Relaxed surfaces of Tl2TeWO6 (P213)

Miller indices refer to the conventional cell with roughly a = 8.7 Å. A slab's termination, or an adsorbate's site, needn't be the most stable one. Unless it was free, the lattice is the bulk crystal's, which may come from another functional.

A (100) slab (48 O, 8 Te, 16 Tl and 8 W atoms), relaxed in r2SCAN with the first 40 atoms held:
80
Lattice="8.7132 0 0 0 8.7132 0 0 0 31.9534" pbc="T T F"
O 2.369 2.71 11.727
Tl 4.547 4.547 11.81
Tl 4.211 8.568 11.765
O 1.801 6.295 12.188
O 0.107 1.987 13.267
O 6.775 3.789 13.421
Te 1.906 2.45 13.526
O 4.924 1.801 13.558
W 6.687 2.026 13.646
O 7.066 8.607 13.608
O 1.647 4.25 13.989
O 3.789 6.158 14.039
W 2.026 6.383 13.95
Te 6.807 6.807 14.07
O 1.938 8.145 14.176
O 8.607 6.344 14.33
O 6.912 1.938 15.409
Tl 4.167 0.19 15.787
Tl 4.502 4.211 15.832
O 6.344 7.066 15.87
Tl 0.145 0.145 16.122
O 1.987 6.004 16.083
Tl 8.523 4.167 16.167
O 2.556 2.419 16.545
O 4.25 6.726 17.624
O 6.295 4.924 17.778
Te 2.45 6.263 17.883
O 8.145 6.912 17.915
O 6.004 0.107 17.964
W 6.383 6.687 18.003
W 2.33 2.33 18.307
O 2.71 4.463 18.346
Te 6.263 1.906 18.427
O 0.568 2.556 18.395
O 2.419 0.568 18.532
O 4.463 2.369 18.686
O 6.158 6.775 19.765
Tl 0.19 8.523 20.143
O 6.726 1.647 20.227
Tl 8.568 4.502 20.188
Tl 0.7 4.35 7.14
Tl 1.137 0.089 7.284
O 2.955 2.525 7.73
O 2.176 6.477 7.675
O 7.616 5.621 8.523
O 4.985 6.304 8.496
O 7.82 8.332 8.781
Te 3.185 6.396 9.207
W 6.697 6.97 9.176
O 0.831 2.971 9.329
W 2.557 2.475 9.42
O 5.378 8.692 9.47
O 2.371 0.708 9.647
O 2.981 4.598 9.634
Te 6.172 1.676 9.655
O 4.533 2.485 10.12
O 6.783 6.709 10.909
Tl 8.677 4.479 11.336
O 6.793 1.592 11.417
Tl 0.347 8.617 11.457
O 2.436 2.765 20.536
Tl 4.704 4.453 20.496
Tl 4.321 8.591 20.618
O 2.426 6.36 21.044
O 0.176 1.872 21.833
Te 1.815 2.681 22.298
O 6.727 3.649 22.306
O 7.337 8.472 22.32
W 6.913 1.881 22.533
O 1.021 4.378 22.484
O 5.187 1.385 22.624
Te 7.542 6.674 22.746
W 2.34 6.1 22.777
O 3.463 4.738 23.172
O 3.26 7.449 23.431
O 0.628 6.766 23.457
O 7.312 1.832 24.224
O 6.533 6.593 24.279
Tl 5.493 4.268 24.669
Tl 5.056 0.007 24.813

A (100) slab (48 O, 8 Te, 16 Tl and 8 W atoms), relaxed in r2SCAN with the first 46 atoms held:
80
Lattice="8.7132 0 0 0 8.7132 0 0 0 32.4568" pbc="T T F"
Tl 4.167 0.19 11.682
Tl 4.502 4.211 11.727
O 6.344 7.066 11.765
Tl 0.145 0.145 12.017
O 1.987 6.004 11.978
Tl 8.523 4.167 12.062
O 2.556 2.419 12.44
O 4.25 6.726 13.519
O 6.295 4.924 13.673
Te 2.45 6.263 13.778
O 8.145 6.912 13.81
O 6.004 0.107 13.859
W 6.383 6.687 13.898
W 2.33 2.33 14.202
O 2.71 4.463 14.241
Te 6.263 1.906 14.322
O 0.568 2.556 14.29
O 2.419 0.568 14.427
O 4.463 2.369 14.581
O 6.158 6.775 15.661
Tl 0.19 8.523 16.038
O 6.726 1.647 16.122
Tl 8.568 4.502 16.083
O 2.369 2.71 16.335
Tl 4.547 4.547 16.418
Tl 4.211 8.568 16.374
O 1.801 6.295 16.796
O 0.107 1.987 17.875
O 6.775 3.789 18.029
Te 1.906 2.45 18.135
O 4.924 1.801 18.166
O 7.066 8.607 18.216
W 6.687 2.026 18.255
O 1.647 4.25 18.598
O 3.789 6.158 18.647
W 2.026 6.383 18.559
Te 6.807 6.807 18.679
O 1.938 8.145 18.784
O 8.607 6.344 18.938
O 6.912 1.938 20.017
Tl 4.167 0.19 20.395
Tl 4.502 4.211 20.44
O 6.344 7.066 20.478
Tl 0.145 0.145 20.73
O 1.987 6.004 20.692
Tl 8.523 4.167 20.775
Tl 8.662 4.601 7.121
O 2.038 3.118 7.536
Tl 4.137 4.816 7.538
O 1.566 6.141 8.1
O 5.318 1.014 8.8
O 8.459 2.354 8.919
O 6.095 3.619 8.997
Te 1.647 2.481 9.214
W 6.585 1.982 9.501
O 7.584 0.022 9.808
O 3.692 5.991 9.756
W 1.931 6.293 9.834
Te 6.872 7.012 9.965
O 1.611 4.137 10.082
O 1.859 8.026 10.121
O 8.497 6.126 10.239
O 6.302 2.038 11.25
O 1.946 2.319 21.207
O 4.14 6.944 22.218
O 6.216 5.044 22.336
O 5.968 0.22 22.375
Te 2.516 6.058 22.492
O 3.227 4.334 22.648
W 6.288 6.777 22.622
O 8.049 7.078 22.701
W 2.228 2.375 22.955
Te 6.003 1.876 23.243
O 1.738 0.737 23.46
O 4.103 2.002 23.538
O 0.961 3.343 23.657
O 5.923 6.929 24.356
O 6.395 1.239 24.921
Tl 8.494 8.254 24.918
Tl 4.305 8.469 25.336

A (110) slab (48 O, 8 Te, 16 Tl and 8 W atoms), relaxed in r2SCAN with the first 30 atoms held:
80
Lattice="8.7132 0 0 0 12.3224 0 0 0 27.1816" pbc="T T F"
O 4.924 9.145 11.614
Te 2.45 3.081 11.666
O 4.25 3.591 11.81
W 6.687 9.242 11.835
Tl 8.568 0.205 12.05
W 6.383 3.296 12.05
O 8.145 3.517 12.147
Tl 4.167 6.43 12.05
Te 1.906 9.626 12.05
Tl 4.547 0 12.319
Tl 0.145 6.161 12.256
O 6.775 10.647 12.923
O 6.912 7.933 13.019
O 6.158 2.112 13.359
O 6.004 4.831 13.531
O 1.647 10.572 13.65
O 1.801 0.969 13.822
O 2.556 7.47 14.162
O 2.419 4.756 14.259
Tl 0.19 3.081 14.862
Tl 4.502 9.242 14.926
O 3.789 11.886 15.034
Tl 4.211 2.875 15.131
Te 6.263 5.777 15.131
Tl 8.523 8.973 15.131
W 2.026 12.107 15.131
W 2.33 6.161 15.346
O 8.607 11.812 15.372
Te 6.807 0 15.516
O 0.568 6.258 15.568
Tl 3.548 8.712 7.463
O 2.518 4.981 7.621
O 5.525 10.047 7.76
O 0.379 6.716 7.949
O 2.925 0.95 7.978
Tl 8.582 9.239 8.343
O 2.186 10.641 8.333
Tl 4.162 3.05 8.565
Tl 8.16 2.37 8.766
W 1.58 5.751 8.881
Te 5.915 11.458 8.864
W 2.321 12.171 9.216
O 0.589 0.328 9.341
Te 6.945 6.016 9.387
O 2.532 7.016 9.659
O 8.584 5.113 9.793
O 4.306 11.711 9.79
O 2.179 4.231 10.169
O 7.16 7.66 10.22
O 6.9 10.529 10.176
O 2.757 1.554 10.646
O 6.347 2.227 10.619
O 6.143 5.099 10.808
O 2.092 11.236 11.099
O 0.139 9.275 11.571
O 4.495 6.128 15.61
O 6.448 4.167 16.082
O 1.786 10.304 16.374
O 7.114 1.527 16.535
O 1.991 0.854 16.563
O 2.543 4.874 17.005
O 2.804 7.743 16.962
O 6.536 11.172 17.012
O 8.662 3.692 17.392
O 4.228 10.29 17.388
O 6.889 8.387 17.523
O 4.945 2.752 17.841
Te 2.588 9.387 17.795
W 6.678 3.232 17.965
Te 1.558 3.945 18.318
W 5.937 9.652 18.301
Tl 3.803 0.71 18.416
Tl 8.518 0.03 18.617
O 6.542 4.762 18.849
Tl 4.225 6.164 18.839
O 7.281 2.131 19.203
O 4.736 8.687 19.232
O 1.169 5.356 19.422
O 6.874 10.422 19.56
Tl 7.904 6.691 19.718

A (210) slab (72 O, 12 Te, 24 Tl and 12 W atoms), relaxed in r2SCAN with the first 44 atoms held:
120
Lattice="8.7132 0 0 0 19.4834 0 0 0 26.3519" pbc="T T F"
Tl 8.523 13.383 11.143
O 6.158 19.125 11.189
Tl 4.167 4.152 11.313
O 1.801 17.894 11.267
Tl 0.145 3.832 11.422
O 4.924 6.865 11.757
O 0.107 7.209 11.793
O 2.369 8.91 11.751
W 6.687 6.887 11.998
O 3.789 16.177 11.972
W 2.026 16.357 12.134
O 6.004 2.167 12.212
Te 1.906 7.184 12.323
O 8.607 16 12.269
O 2.71 11.567 12.382
O 6.295 12.281 12.541
Te 6.807 16.439 12.567
O 6.912 5.271 12.707
O 1.987 14.28 12.748
Tl 0.19 0.085 12.921
O 2.419 1.865 12.878
Tl 4.211 19.289 13.111
Tl 8.568 9.936 13.241
Tl 4.547 9.657 13.431
O 6.775 7.877 13.474
O 2.556 4.47 13.645
O 6.344 14.945 13.604
Te 2.45 12.786 13.785
O 1.938 16.944 13.811
Te 6.263 2.558 14.029
O 7.066 17.658 13.97
O 1.647 7.575 14.14
O 4.25 13.225 14.083
W 6.383 12.868 14.218
W 2.33 2.855 14.354
O 8.145 13.048 14.38
O 6.726 0.832 14.601
O 4.463 2.533 14.558
O 0.568 2.876 14.595
Tl 4.502 5.91 14.93
Tl 8.523 5.59 15.039
O 6.158 11.331 15.085
O 1.801 10.101 15.163
Tl 4.167 15.842 15.209
O 1.549 5.403 6.879
O 6.583 15.907 7.012
Tl 4.316 11.369 7.502
Tl 8.561 11.161 7.765
O 6.34 13.162 7.817
O 2.093 16.624 7.84
O 0.302 14.351 7.988
W 7.151 14.708 8.115
O 3.975 5.079 8.152
W 2.238 4.811 8.345
O 6.357 10.261 8.536
Te 2.112 14.949 8.512
O 2.555 0.055 8.587
O 6.304 0.644 8.649
O 2.417 2.91 8.649
Te 6.995 4.585 8.696
Tl 4.743 18.063 8.667
O 0.08 4.166 8.905
Tl 0.396 18.226 8.905
Tl 0.192 7.732 8.988
O 2.504 9.512 8.979
Tl 4.431 7.5 9.143
O 1.95 6.037 9.649
O 2.85 12.106 9.617
O 6.733 15.225 9.744
Te 2.482 1.399 9.833
O 6.293 3.301 9.851
O 6.947 6.018 9.937
W 6.401 1.18 10.317
O 4.272 1.509 10.335
O 1.644 15.242 10.288
Te 6.347 10.346 10.405
W 2.42 10.553 10.403
O 0.635 10.734 10.471
O 8.159 1.394 10.556
O 6.815 8.56 10.697
O 4.505 10.188 10.69
Tl 4.528 13.76 11.12
Tl 0.171 15.465 15.232
O 2.458 1.182 15.655
O 0.148 19.037 15.662
O 3.802 8.348 15.796
O 4.992 18.491 15.881
W 6.776 18.672 15.948
Te 1.99 18.879 15.946
O 8.629 8.233 16.017
W 2.045 8.562 16.035
O 6.001 13.983 16.064
O 2.591 3.724 16.415
O 1.937 6.441 16.501
Te 6.838 8.343 16.519
O 2.377 14 16.608
O 6.307 3.705 16.703
O 7.207 17.119 16.735
Tl 0.074 2.242 17.209
O 6.861 0.23 17.373
Tl 4.549 2.01 17.364
O 4.437 5.576 17.447
Tl 4.752 10.999 17.447
Te 2.638 5.157 17.656
O 6.773 6.832 17.703
O 1.947 9.098 17.703
Tl 0.387 11.162 17.685
O 6.911 9.687 17.765
Te 6.469 14.276 17.84
O 2 18.964 17.816
W 6.594 4.931 18.007
O 8.332 4.662 18.2
W 2.795 14.517 18.237
O 4.658 14.874 18.364
O 6.45 12.601 18.512
O 1.983 16.063 18.535
Tl 4.204 18.064 18.587
Tl 8.673 17.857 18.849
O 2.226 13.318 19.34
O 5.905 4.339 19.473

A (211) slab (72 O, 12 Te, 24 Tl and 12 W atoms), relaxed in r2SCAN with the first 52 atoms held:
120
Lattice="12.3224 0 0 0 15.0918 0 0 0 27.7334" pbc="T T F"
O 7.567 9.654 11.683
O 4.853 9.812 11.739
Te 0.385 1.101 11.768
O 9.001 5.509 11.782
Tl 5.892 12.467 11.835
Tl 5.956 4.947 11.871
W 0.215 8.716 11.866
Tl 0 4.947 12.227
W 6.161 8.716 12.238
O 3.177 13.261 12.202
Tl 0 12.467 12.3
Te 6.161 1.101 12.434
O 11.45 7.517 12.605
O 1.991 7.681 12.55
O 1.841 0.478 12.775
O 10.114 14.843 12.761
O 7.25 14.736 12.897
O 4.561 0.478 13.192
O 0.437 9.812 13.249
O 7.401 7.288 13.296
O 4.68 7.681 13.435
Te 8.857 6.131 13.547
Tl 9.511 2.406 13.613
W 9.027 13.746 13.644
Tl 9.447 9.977 13.65
O 6.672 2.257 13.821
Tl 3.081 2.844 13.769
Te 3.081 6.759 13.769
Tl 3.081 10.313 13.769
W 3.081 14.097 13.769
O 6.402 9.706 14.15
O 7.491 12.318 14.19
O 10.211 12.548 14.216
O 7.912 4.675 14.258
O 12.226 2.487 14.484
O 5.192 4.624 14.484
O 1.675 13.261 14.468
O 4.389 13.261 14.636
O 8.805 14.685 15.139
O 1.406 4.624 15.24
O 2.84 0.478 15.339
O 11.014 4.782 15.296
O 2.57 7.681 15.321
Te 6.546 11.162 15.325
W 6.376 3.685 15.423
Tl 12.054 7.436 15.392
Tl 12.117 15.008 15.429
W 0 3.685 15.795
O 9.339 8.23 15.759
Tl 6.161 15.008 15.784
Tl 6.161 7.436 15.857
O 8.153 2.65 16.107
Tl 0.154 2.499 7.51
O 11.326 12.723 7.686
Tl 11.291 10.26 7.968
O 1.456 14.103 7.953
O 11.32 0.346 8.125
Tl 8.818 1.125 8.116
O 1.303 10.119 8.093
O 2.76 3.026 8.492
O 10.207 3.573 8.58
W 12.167 13.94 8.654
Te 12.274 6.19 8.957
O 0.7 4.603 9.508
Te 2.093 11.039 9.476
O 8.176 14.362 9.601
O 10.562 5.948 9.782
O 0.74 12.296 9.838
Tl 3.249 14.737 9.753
Tl 3.499 7.729 10.024
O 7.975 3.632 10.127
W 9.636 4.174 10.147
Te 9.178 12.896 10.053
O 0.821 0.133 10.245
W 2.729 3.471 10.177
O 0.655 7.326 10.237
Tl 9.073 8.293 10.181
O 10.888 13.683 10.263
O 3.267 5.12 10.559
O 4.005 2.497 10.893
O 11.345 9.584 10.858
O 1.789 9.834 10.888
O 6.041 7.486 10.964
O 1.276 2.721 11.217
O 10.563 3.16 11.257
O 8.712 12.65 11.858
O 5.277 2.475 16.142
O 8.105 10.655 16.216
Te 0.058 11.239 16.172
O 0.901 9.612 16.408
O 3.711 9.904 16.46
O 10.973 2.267 16.812
O 6.622 4.816 16.767
O 1.39 2.278 16.929
O 10.658 10.858 17.045
Te 2.782 1.095 17.083
W 2.766 8.583 17.239
W 9.548 9.193 17.24
Tl 8.919 13.016 17.333
Te 9.242 1.853 17.411
Tl 9.064 5.376 17.51
O 1.331 7.102 17.521
Tl 3.628 4.942 17.636
O 0.878 12.074 17.624
O 12.272 4.581 17.719
O 4.052 7.482 17.701
O 1.863 14.592 17.73
O 10.863 8.318 18.024
O 11.148 13.894 17.955
Tl 3.408 11.77 18.106
O 8.237 8.965 18.346
O 9.197 3.122 18.75
Te 0.52 6.021 18.832
O 2.385 9.427 18.769
W 0.359 14.077 18.835
O 2.005 5.227 19.527
O 0.148 0.506 19.673
Tl 0.157 10.253 19.668
Tl 11.662 2.893 19.815
O 0.602 12.909 20.112
